Relaxed crystal structures

BaCu (P63/mmc), relaxed in r2SCAN:
{"group": "P6_3/mmc", "cell": {"a": 4.447, "c": 16.715}, "sites": [["Ba", "4f", "1/3", "2/3", 0.1256], ["Cu", "2b", 0, 0, 0.25], ["Cu", "2d", "1/3", "2/3", 0.75]]}

LaCu (Pnma), relaxed in r2SCAN:
{"group": "Pnma", "cell": {"a": 7.66, "b": 4.626, "c": 5.546}, "sites": [["La", "4c", 0.1748, 0.25, 0.094], ["Cu", "4c", 0.0326, 0.25, 0.5964]]}

BaCu (Pnma), relaxed in r2SCAN:
{"group": "Pnma", "cell": {"a": 8.362, "b": 4.434, "c": 7.587}, "sites": [["Ba", "4c", 0.1929, 0.25, 0.1825], ["Cu", "4c", 0.0175, 0.25, 0.5633]]}

BaCu (Cmcm), relaxed in r2SCAN:
{"group": "Cmcm", "cell": {"a": 4.392, "b": 14.527, "c": 4.438}, "sites": [["Ba", "4c", 0, 0.1275, 0.25], ["Cu", "4c", 0, 0.4642, 0.25]]}

AcCu (Pnma), relaxed in r2SCAN:
{"group": "Pnma", "cell": {"a": 7.93, "b": 4.702, "c": 5.944}, "sites": [["Ac", "4c", 0.1812, 0.25, 0.119], ["Cu", "4c", 0.0328, 0.25, 0.6047]]}

SrCu (Pnma), relaxed in r2SCAN:
{"group": "Pnma", "cell": {"a": 8.253, "b": 4.362, "c": 6.281}, "sites": [["Sr", "4c", 0.1816, 0.25, 0.132], ["Cu", "4c", 0.0254, 0.25, 0.5875]]}
